Relaxed structures from a DFT study of CH2 adsorbed on Si-terminated NbSi2(10-12)

They can include metastable forms and reference structures, such as a clean host or a free molecule. Learned potentials proposed many of the starting structures, and made any amorphous part.

A slab (CH2Nb27Si60), relaxed in rev-vdW-DF2 with the first 45 atoms held:
90
Lattice="14.3393 0 0 -4.658 10.7008 0 0 0 22.5" pbc="T T F"
Si 10.837 1.617 6
Si 6.56 2.243 6.037
Si -0.275 5.184 6
Si 9.787 5.81 6.037
Si 2.952 8.751 6
Si -1.325 9.377 6.037
Si 13.782 0.504 6.487
Si 2.67 4.071 6.487
Si 5.897 7.638 6.487
Nb 8.364 0.541 6.881
Si 4.105 1.081 6.863
Nb 11.592 4.108 6.881
Si 7.332 4.648 6.863
Nb 0.479 7.674 6.881
Si 10.559 8.215 6.863
Nb 0.284 2.986 7.313
Nb 3.511 6.553 7.313
Nb 6.738 10.12 7.313
Nb 1.702 0.082 7.744
Nb 4.929 3.648 7.744
Nb 8.156 7.215 7.744
Si 9.119 3.031 7.763
Si -1.993 6.598 7.763
Si 1.234 10.165 7.763
Si 12.238 1.901 8.138
Si 1.126 5.468 8.138
Si 4.353 9.035 8.138
Si 6.803 2.023 8.588
Si 2.526 2.649 8.626
Si 10.03 5.59 8.588
Si 5.753 6.216 8.626
Si -1.082 9.157 8.588
Si 8.981 9.783 8.626
Si 9.748 0.911 9.076
Si -1.364 4.478 9.076
Si 1.863 8.045 9.076
Nb 4.331 0.947 9.47
Si 0.071 1.487 9.451
Nb 7.558 4.514 9.47
Si 3.298 5.054 9.451
Nb 10.785 8.081 9.47
Si 6.525 8.621 9.451
Nb 10.589 3.393 9.901
Nb -0.523 6.96 9.901
Nb 2.704 10.526 9.901
Nb 12.004 0.494 10.305
Si 5.097 3.425 10.341
Nb 0.894 4.053 10.335
Si 8.313 6.992 10.321
Nb 4.122 7.626 10.307
Si -2.805 10.554 10.315
Si 8.223 2.297 10.702
Si 11.451 5.872 10.714
Si 0.343 9.436 10.708
Si 2.784 2.424 11.151
Si 12.842 3.058 11.172
Si 5.987 6.02 11.233
Si 1.736 6.619 11.184
Si 9.174 9.564 11.249
Si 4.943 10.192 11.168
Si 5.693 1.322 11.696
Si 8.928 4.892 11.711
Si -2.179 8.447 11.709
Nb 0.311 1.372 12.05
Nb 6.767 8.525 12.04
Nb 3.584 4.912 12.064
Si 10.457 1.905 12.219
Si -0.661 5.483 12.198
Si 2.571 9.045 12.221
Nb 3.341 0.181 12.396
Nb 6.579 3.807 12.439
Nb 9.806 7.335 12.405
Si 12.262 0.266 12.936
Nb 7.952 0.911 12.865
Nb 11.195 4.458 12.871
Si 4.374 7.395 12.936
Nb 0.089 8.016 12.853
Si 1.243 3.765 12.999
Si 7.448 6.215 13.226
Si -3.699 9.739 13.203
Si 3.348 2.52 13.504
Si 12.891 2.676 13.574
Si 8.921 3.31 13.608
Si 1.665 6.147 13.591
Si -2.194 6.862 13.606
Si 4.982 9.81 13.572
Si 1.031 10.429 13.604
C 4.686 3.805 13.893
H 5.565 3.196 14.263
H 4.47 4.509 14.709

A slab (CH2Nb27Si60), relaxed in rev-vdW-DF2 with the first 45 atoms held:
90
Lattice="14.3393 0 0 -4.658 10.7008 0 0 0 22.5" pbc="T T F"
Si 10.837 1.617 6
Si 6.56 2.243 6.037
Si -0.275 5.184 6
Si 9.787 5.81 6.037
Si 2.952 8.751 6
Si -1.325 9.377 6.037
Si 13.782 0.504 6.487
Si 2.67 4.071 6.487
Si 5.897 7.638 6.487
Nb 8.364 0.541 6.881
Si 4.105 1.081 6.863
Nb 11.592 4.108 6.881
Si 7.332 4.648 6.863
Nb 0.479 7.674 6.881
Si 10.559 8.215 6.863
Nb 0.284 2.986 7.313
Nb 3.511 6.553 7.313
Nb 6.738 10.12 7.313
Nb 1.702 0.082 7.744
Nb 4.929 3.648 7.744
Nb 8.156 7.215 7.744
Si 9.119 3.031 7.763
Si -1.993 6.598 7.763
Si 1.234 10.165 7.763
Si 12.238 1.901 8.138
Si 1.126 5.468 8.138
Si 4.353 9.035 8.138
Si 6.803 2.023 8.588
Si 2.526 2.649 8.626
Si 10.03 5.59 8.588
Si 5.753 6.216 8.626
Si -1.082 9.157 8.588
Si 8.981 9.783 8.626
Si 9.748 0.911 9.076
Si -1.364 4.478 9.076
Si 1.863 8.045 9.076
Nb 4.331 0.947 9.47
Si 0.071 1.487 9.451
Nb 7.558 4.514 9.47
Si 3.298 5.054 9.451
Nb 10.785 8.081 9.47
Si 6.525 8.621 9.451
Nb 10.589 3.393 9.901
Nb -0.523 6.96 9.901
Nb 2.704 10.526 9.901
Nb 12.01 0.501 10.307
Si 5.077 3.433 10.33
Nb 0.895 4.065 10.312
Si 8.31 6.989 10.32
Nb 4.118 7.617 10.325
Si -2.794 10.562 10.319
Si 8.226 2.298 10.707
Si 11.445 5.865 10.707
Si 0.326 9.433 10.704
Si 12.834 3.06 11.162
Si 1.717 6.627 11.203
Si 9.189 9.567 11.241
Si 4.955 10.194 11.159
Si 2.722 2.445 11.282
Si 5.966 5.992 11.252
Si 5.699 1.323 11.701
Si 8.927 4.894 11.714
Si -2.188 8.46 11.71
Nb 0.302 1.383 12.046
Nb 3.517 4.939 12.023
Nb 6.78 8.524 12.038
Si 10.462 1.929 12.209
Si -0.716 5.465 12.16
Si 2.519 9.073 12.192
Nb 3.356 0.2 12.407
Nb 6.599 3.752 12.408
Nb 9.807 7.334 12.406
Si 12.281 0.335 12.929
Nb 7.962 0.909 12.867
Nb 11.182 4.464 12.865
Si 4.445 7.722 12.945
Nb 0.066 8.026 12.858
Si 1.108 3.91 12.961
Si 4.226 2.615 13.227
Si 7.434 6.2 13.225
Si -3.699 9.771 13.207
Si 12.967 2.788 13.582
Si 8.916 3.305 13.621
Si -2.196 6.869 13.617
Si 5.27 10.126 13.586
Si 1.031 10.445 13.63
Si 1.751 6.225 13.661
H 4.264 5.441 14.052
C 3.658 6.4 14.069
H 3.73 6.678 15.134

A slab (CH2Nb27Si60), relaxed in rev-vdW-DF2 with the first 45 atoms held:
90
Lattice="14.3393 0 0 -4.658 10.7008 0 0 0 22.5" pbc="T T F"
Si 10.837 1.617 6
Si 6.56 2.243 6.037
Si -0.275 5.184 6
Si 9.787 5.81 6.037
Si 2.952 8.751 6
Si -1.325 9.377 6.037
Si 13.782 0.504 6.487
Si 2.67 4.071 6.487
Si 5.897 7.638 6.487
Nb 8.364 0.541 6.881
Si 4.105 1.081 6.863
Nb 11.592 4.108 6.881
Si 7.332 4.648 6.863
Nb 0.479 7.674 6.881
Si 10.559 8.215 6.863
Nb 0.284 2.986 7.313
Nb 3.511 6.553 7.313
Nb 6.738 10.12 7.313
Nb 1.702 0.082 7.744
Nb 4.929 3.648 7.744
Nb 8.156 7.215 7.744
Si 9.119 3.031 7.763
Si -1.993 6.598 7.763
Si 1.234 10.165 7.763
Si 12.238 1.901 8.138
Si 1.126 5.468 8.138
Si 4.353 9.035 8.138
Si 6.803 2.023 8.588
Si 2.526 2.649 8.626
Si 10.03 5.59 8.588
Si 5.753 6.216 8.626
Si -1.082 9.157 8.588
Si 8.981 9.783 8.626
Si 9.748 0.911 9.076
Si -1.364 4.478 9.076
Si 1.863 8.045 9.076
Nb 4.331 0.947 9.47
Si 0.071 1.487 9.451
Nb 7.558 4.514 9.47
Si 3.298 5.054 9.451
Nb 10.785 8.081 9.47
Si 6.525 8.621 9.451
Nb 10.589 3.393 9.901
Nb -0.523 6.96 9.901
Nb 2.704 10.526 9.901
Nb 12.005 0.495 10.314
Si 5.083 3.426 10.319
Nb 0.893 4.066 10.314
Si 8.312 6.989 10.32
Nb 4.119 7.628 10.307
Si -2.8 10.553 10.323
Si 8.223 2.304 10.713
Si 11.451 5.856 10.706
Si 0.324 9.443 10.717
Si 12.838 3.079 11.195
Si 1.717 6.631 11.175
Si 9.182 9.566 11.234
Si 4.951 10.2 11.179
Si 2.726 2.436 11.259
Si 5.953 5.999 11.254
Si 5.712 1.333 11.697
Si 8.935 4.892 11.707
Si -2.159 8.432 11.722
Nb 0.309 1.385 12.03
Nb 3.543 4.95 12.028
Nb 6.769 8.517 12.033
Si 10.464 1.89 12.217
Si -0.678 5.492 12.218
Si 2.568 9.037 12.21
Nb 3.354 0.213 12.4
Nb 6.579 3.773 12.404
Nb 9.799 7.345 12.407
Nb 7.964 0.875 12.862
Si 1.161 3.8 12.945
Nb 11.186 4.435 12.851
Si 4.381 7.365 12.938
Nb 0.089 8.028 12.944
Si 12.285 0.2 12.959
Si 4.211 2.631 13.207
Si 7.44 6.208 13.2
Si -3.717 9.8 13.192
Si 12.757 2.545 13.583
Si 8.91 3.283 13.59
Si 1.776 6.199 13.562
Si 4.936 9.737 13.577
Si 1.021 10.477 13.599
Si -2.34 6.788 13.708
C -1.138 7.611 14.829
H -1.507 8.518 15.326
H -0.656 6.93 15.542

A slab (CH2Nb27Si60), relaxed in rev-vdW-DF2 with the first 45 atoms held:
90
Lattice="14.3393 0 0 -4.658 10.7008 0 0 0 22.5" pbc="T T F"
Si 10.837 1.617 6
Si 6.56 2.243 6.037
Si -0.275 5.184 6
Si 9.787 5.81 6.037
Si 2.952 8.751 6
Si -1.325 9.377 6.037
Si 13.782 0.504 6.487
Si 2.67 4.071 6.487
Si 5.897 7.638 6.487
Nb 8.364 0.541 6.881
Si 4.105 1.081 6.863
Nb 11.592 4.108 6.881
Si 7.332 4.648 6.863
Nb 0.479 7.674 6.881
Si 10.559 8.215 6.863
Nb 0.284 2.986 7.313
Nb 3.511 6.553 7.313
Nb 6.738 10.12 7.313
Nb 1.702 0.082 7.744
Nb 4.929 3.648 7.744
Nb 8.156 7.215 7.744
Si 9.119 3.031 7.763
Si -1.993 6.598 7.763
Si 1.234 10.165 7.763
Si 12.238 1.901 8.138
Si 1.126 5.468 8.138
Si 4.353 9.035 8.138
Si 6.803 2.023 8.588
Si 2.526 2.649 8.626
Si 10.03 5.59 8.588
Si 5.753 6.216 8.626
Si -1.082 9.157 8.588
Si 8.981 9.783 8.626
Si 9.748 0.911 9.076
Si -1.364 4.478 9.076
Si 1.863 8.045 9.076
Nb 4.331 0.947 9.47
Si 0.071 1.487 9.451
Nb 7.558 4.514 9.47
Si 3.298 5.054 9.451
Nb 10.785 8.081 9.47
Si 6.525 8.621 9.451
Nb 10.589 3.393 9.901
Nb -0.523 6.96 9.901
Nb 2.704 10.526 9.901
Nb 12.006 0.492 10.303
Si 5.093 3.434 10.34
Nb 0.894 4.06 10.312
Si 8.32 6.996 10.319
Nb 4.128 7.62 10.306
Si -2.8 10.559 10.321
Si 8.221 2.308 10.712
Si 11.445 5.867 10.713
Si 0.334 9.438 10.71
Si 2.728 2.429 11.235
Si 12.839 3.071 11.182
Si 1.719 6.644 11.183
Si 9.185 9.563 11.246
Si 4.947 10.197 11.168
Si 5.971 5.983 11.306
Si 5.703 1.335 11.71
Si -2.178 8.467 11.709
Si 8.892 4.896 11.76
Nb 0.313 1.381 12.037
Nb 3.52 4.954 12.031
Nb 6.759 8.528 12.026
Si 10.492 1.878 12.17
Si -0.646 5.462 12.217
Si 2.569 9.027 12.213
Nb 3.357 0.206 12.405
Nb 9.817 7.336 12.407
Nb 6.594 3.745 12.512
Si 12.282 0.226 12.94
Nb 7.971 0.874 12.855
Nb 11.192 4.448 12.87
Si 4.377 7.365 12.932
Nb 0.079 8.026 12.867
Si 1.174 3.785 12.951
Si 4.143 2.638 13.216
Si -3.7 9.764 13.214
Si 7.455 6.343 13.299
Si 12.828 2.611 13.58
Si 8.995 3.183 13.592
Si 1.676 6.159 13.578
Si -2.193 6.861 13.589
Si 4.963 9.76 13.573
Si 1.04 10.434 13.602
C 6.845 5.057 14.456
H 5.843 5.212 14.878
H 7.554 4.769 15.242

A slab (CH2Nb27Si60), relaxed in rev-vdW-DF2 with the first 45 atoms held:
90
Lattice="14.3393 0 0 -4.658 10.7008 0 0 0 22.5" pbc="T T F"
Si 10.837 1.617 6
Si 6.56 2.243 6.037
Si -0.275 5.184 6
Si 9.787 5.81 6.037
Si 2.952 8.751 6
Si -1.325 9.377 6.037
Si 13.782 0.504 6.487
Si 2.67 4.071 6.487
Si 5.897 7.638 6.487
Nb 8.364 0.541 6.881
Si 4.105 1.081 6.863
Nb 11.592 4.108 6.881
Si 7.332 4.648 6.863
Nb 0.479 7.674 6.881
Si 10.559 8.215 6.863
Nb 0.284 2.986 7.313
Nb 3.511 6.553 7.313
Nb 6.738 10.12 7.313
Nb 1.702 0.082 7.744
Nb 4.929 3.648 7.744
Nb 8.156 7.215 7.744
Si 9.119 3.031 7.763
Si -1.993 6.598 7.763
Si 1.234 10.165 7.763
Si 12.238 1.901 8.138
Si 1.126 5.468 8.138
Si 4.353 9.035 8.138
Si 6.803 2.023 8.588
Si 2.526 2.649 8.626
Si 10.03 5.59 8.588
Si 5.753 6.216 8.626
Si -1.082 9.157 8.588
Si 8.981 9.783 8.626
Si 9.748 0.911 9.076
Si -1.364 4.478 9.076
Si 1.863 8.045 9.076
Nb 4.331 0.947 9.47
Si 0.071 1.487 9.451
Nb 7.558 4.514 9.47
Si 3.298 5.054 9.451
Nb 10.785 8.081 9.47
Si 6.525 8.621 9.451
Nb 10.589 3.393 9.901
Nb -0.523 6.96 9.901
Nb 2.704 10.526 9.901
Si 5.083 3.424 10.323
Nb 0.893 4.052 10.314
Si 8.316 6.984 10.311
Nb 4.118 7.63 10.304
Si -2.786 10.58 10.319
Nb 12.011 0.508 10.377
Si 8.209 2.307 10.713
Si 11.453 5.866 10.71
Si 0.335 9.437 10.714
Si 2.756 2.443 11.247
Si 12.833 3.073 11.18
Si 1.718 6.632 11.176
Si 9.195 9.563 11.245
Si 4.965 10.211 11.185
Si 5.941 5.993 11.251
Si 5.698 1.338 11.719
Si 8.935 4.881 11.716
Si -2.179 8.447 11.726
Nb 0.352 1.43 11.987
Nb 3.541 4.958 12.036
Nb 6.757 8.511 12.016
Si 10.378 1.926 12.151
Si -0.648 5.461 12.231
Si 2.574 9.035 12.211
Nb 3.354 0.202 12.412
Nb 6.573 3.772 12.412
Nb 9.812 7.313 12.363
Nb 11.191 4.42 12.845
Nb 7.963 0.881 12.865
Si 4.367 7.389 12.934
Nb 0.071 8.024 12.871
Si 1.166 3.789 12.96
Si 4.178 2.639 13.231
Si 7.434 6.218 13.184
Si -3.767 9.85 13.255
Si 7.928 10.593 13.29
Si 12.608 2.314 13.485
Si 8.9 3.295 13.612
Si 1.702 6.17 13.566
Si -2.206 6.827 13.588
Si 4.99 9.762 13.578
Si 1.027 10.429 13.593
C 9.184 9.932 14.61
H 8.87 8.991 15.082
H 9.428 10.689 15.374
